Relaxed surfaces of LaMg4Pd2 (P42/mnm)

Miller indices refer to the conventional cell with roughly a = 8.2 Å, c = 4.6 Å. A slab's termination, or an adsorbate's site, needn't be the most stable one. Unless it was free, the lattice is the bulk crystal's, which may come from another functional.

A (211) slab (8 La, 32 Mg and 16 Pd atoms), relaxed in r2SCAN:
56
Lattice="9.3023 0 0 -4.4025 11.3394 0 0 0 26.0296" pbc="T T F"
Mg 1.181 11.154 7.725
Mg 3.387 8.731 8.077
Pd 4.204 1.971 8.339
Mg 1.991 3.544 8.419
Mg 1.421 6.593 8.641
Mg -0.866 4.623 8.735
Mg -1.455 7.804 8.741
Pd -0.137 1.987 8.799
La -2.191 11.325 9.009
La 4.9 5.587 9.052
Pd 0.947 9.113 9.32
Mg 6.585 2.426 9.397
Pd 5.502 8.851 9.635
Mg 3.667 11.072 9.768
Mg 3.673 2.745 10.731
Mg 5.296 0.114 10.821
Pd 2.271 5.092 10.766
Pd 6.8 4.653 10.997
Mg -0.222 6.238 11.231
Mg -0.801 9.236 11.454
La 0.157 2.585 11.571
La 2.699 8.256 11.645
Mg 6.292 7.301 11.68
Mg -3.778 10.313 11.912
Pd 2.892 0.498 12.102
Mg 4.461 5.192 12.392
Pd 7.552 0.255 12.453
Mg 6.052 2.555 12.587
Mg 1.547 5.404 13.442
Mg 3.138 2.768 13.637
Pd 0.047 7.705 13.576
Pd 4.707 7.462 13.928
Mg -2.328 8.986 14.118
Mg 1.307 0.658 14.349
La 0.497 11.043 14.385
La -1.861 5.374 14.458
Mg 3.997 10.063 14.575
Mg 7.821 1.722 14.798
Pd 0.798 3.307 15.032
Mg 2.303 7.846 15.209
Pd 5.328 2.867 15.264
Mg 3.925 5.214 15.299
Mg -0.471 8.226 16.262
Pd -2.306 10.447 16.395
Mg 1.014 5.533 16.633
Pd 2.249 10.185 16.709
La 2.698 2.372 16.978
La 5.387 7.974 17.02
Pd -1.567 5.973 17.23
Mg 9.053 0.156 17.289
Mg -0.838 3.336 17.294
Mg 6.177 1.366 17.388
Mg 5.608 4.415 17.611
Pd 3.395 5.989 17.691
Mg -0.191 10.568 17.952
Mg 2.015 8.145 18.305

A (211) slab with CO added as an adsorbate (1 C, 8 La, 32 Mg, 1 O and 16 Pd atoms), relaxed in r2SCAN with the first 28 atoms held:
58
Lattice="9.3023 0 0 -4.4025 11.3394 0 0 0 26.0296" pbc="T T F"
Mg 1.181 11.154 6.475
Mg 3.387 8.731 6.827
Pd 4.204 1.971 7.089
Mg 1.991 3.544 7.169
Mg 1.421 6.593 7.391
Pd -0.137 1.987 7.549
Mg -0.866 4.623 7.485
Mg -1.455 7.804 7.491
La 4.9 5.587 7.802
La -2.191 11.325 7.759
Mg 6.585 2.426 8.147
Pd 0.947 9.113 8.07
Pd 5.502 8.851 8.385
Mg 3.667 11.072 8.518
Mg 3.673 2.745 9.481
Pd 2.271 5.092 9.516
Mg 5.296 0.114 9.571
Pd 6.8 4.653 9.747
Mg -0.222 6.238 9.981
Mg -0.801 9.236 10.204
La 0.157 2.585 10.321
Mg 6.292 7.301 10.43
La 2.699 8.256 10.395
Mg -3.778 10.313 10.662
Pd 2.892 0.498 10.852
Mg 4.461 5.192 11.142
Pd 7.552 0.255 11.203
Mg 6.052 2.555 11.337
Mg 1.53 5.398 12.183
Pd 0.025 7.693 12.315
Mg 3.136 2.774 12.452
Pd 4.652 7.481 12.645
Mg -2.355 8.955 12.833
La 0.464 11.065 13.071
Mg 1.341 0.66 13.176
La -1.899 5.392 13.157
Mg 3.997 10.087 13.381
Mg 7.821 1.721 13.534
Pd 0.767 3.303 13.795
Mg 2.248 7.898 13.927
Pd 5.385 2.985 13.968
Mg 3.876 5.243 14.037
Mg -0.504 8.307 15.012
Pd -2.466 10.292 15.155
Mg 0.939 5.603 15.304
Pd 2.113 10.235 15.469
La 5.293 7.907 15.742
Mg -0.969 3.423 15.913
La 2.6 2.571 15.982
Pd -1.621 6.021 15.953
Mg 8.954 0.179 16.115
Mg 6.089 1.435 16.052
Mg 5.557 4.458 16.371
Pd 3.295 5.967 16.451
Mg -0.301 10.734 16.719
C 2.09 0.179 16.752
Mg 1.931 8.189 17.041
O 1.174 0.994 17.232

A (211) slab with CO added as an adsorbate (1 C, 8 La, 32 Mg, 1 O and 16 Pd atoms), relaxed in r2SCAN with the first 28 atoms held:
58
Lattice="9.3023 0 0 -4.4025 11.3394 0 0 0 26.0296" pbc="T T F"
Mg 1.181 11.154 6.475
Mg 3.387 8.731 6.827
Pd 4.204 1.971 7.089
Mg 1.991 3.544 7.169
Mg 1.421 6.593 7.391
Pd -0.137 1.987 7.549
Mg -0.866 4.623 7.485
Mg -1.455 7.804 7.491
La 4.9 5.587 7.802
La -2.191 11.325 7.759
Mg 6.585 2.426 8.147
Pd 0.947 9.113 8.07
Pd 5.502 8.851 8.385
Mg 3.667 11.072 8.518
Mg 3.673 2.745 9.481
Pd 2.271 5.092 9.516
Mg 5.296 0.114 9.571
Pd 6.8 4.653 9.747
Mg -0.222 6.238 9.981
Mg -0.801 9.236 10.204
La 0.157 2.585 10.321
Mg 6.292 7.301 10.43
La 2.699 8.256 10.395
Mg -3.778 10.313 10.662
Pd 2.892 0.498 10.852
Mg 4.461 5.192 11.142
Pd 7.552 0.255 11.203
Mg 6.052 2.555 11.337
Mg 1.544 5.417 12.172
Pd 0.016 7.686 12.326
Mg 3.145 2.77 12.448
Pd 4.658 7.465 12.652
Mg -2.357 8.944 12.825
La 0.448 11.066 13.135
Mg 1.346 0.67 13.15
La -1.892 5.371 13.175
Mg 4.007 10.093 13.373
Mg 7.847 1.737 13.511
Pd 0.772 3.34 13.75
Mg 2.256 7.903 13.924
Pd 5.386 2.933 14.001
Mg 3.879 5.224 14.037
Mg -0.522 8.295 15.02
Pd -2.344 10.319 15.117
Mg 0.949 5.603 15.299
Pd 2.188 10.198 15.507
La 5.285 7.92 15.731
La 2.6 2.538 15.985
Mg -0.9 3.4 15.958
Pd -1.608 6.017 15.968
Mg 9.061 0.242 16.088
Mg 6.196 1.398 16.052
Mg 5.583 4.446 16.343
Pd 3.312 5.941 16.448
C 1.856 0.248 16.686
Mg -0.223 10.651 16.763
Mg 1.908 8.124 17.053
O 2.814 0.596 17.533

A (211) slab with CO added as an adsorbate (1 C, 8 La, 32 Mg, 1 O and 16 Pd atoms), relaxed in r2SCAN with the first 28 atoms held:
58
Lattice="9.3023 0 0 -4.4025 11.3394 0 0 0 26.0296" pbc="T T F"
Mg 1.181 11.154 6.475
Mg 3.387 8.731 6.827
Pd 4.204 1.971 7.089
Mg 1.991 3.544 7.169
Mg 1.421 6.593 7.391
Pd -0.137 1.987 7.549
Mg -0.866 4.623 7.485
Mg -1.455 7.804 7.491
La 4.9 5.587 7.802
La -2.191 11.325 7.759
Mg 6.585 2.426 8.147
Pd 0.947 9.113 8.07
Pd 5.502 8.851 8.385
Mg 3.667 11.072 8.518
Mg 3.673 2.745 9.481
Pd 2.271 5.092 9.516
Mg 5.296 0.114 9.571
Pd 6.8 4.653 9.747
Mg -0.222 6.238 9.981
Mg -0.801 9.236 10.204
La 0.157 2.585 10.321
Mg 6.292 7.301 10.43
La 2.699 8.256 10.395
Mg -3.778 10.313 10.662
Pd 2.892 0.498 10.852
Mg 4.461 5.192 11.142
Pd 7.552 0.255 11.203
Mg 6.052 2.555 11.337
Mg 1.544 5.394 12.18
Pd 0.07 7.693 12.325
Mg 3.144 2.775 12.415
Pd 4.734 7.467 12.661
Mg -2.304 8.995 12.847
Mg 1.297 0.657 13.085
La 0.506 11.041 13.121
La -1.883 5.37 13.183
Mg 3.999 10.06 13.311
Mg 7.809 1.709 13.531
Pd 0.768 3.292 13.768
Pd 5.341 2.896 14.03
Mg 2.334 7.832 13.971
Mg 3.902 5.244 14.085
Mg -0.447 8.23 14.981
Pd -2.331 10.45 15.132
Mg 0.992 5.522 15.333
Pd 2.224 10.203 15.432
La 5.433 8.024 15.725
La 2.643 2.364 15.8
Mg 9.025 0.172 16.012
Mg -0.91 3.342 15.987
Pd -1.574 5.988 15.952
Mg 6.151 1.372 16.118
Mg 5.6 4.455 16.34
Pd 3.285 5.836 16.587
Mg -0.208 10.549 16.686
Mg 2.087 8.136 17.014
C 2.838 4.471 17.84
O 2.555 3.411 18.289
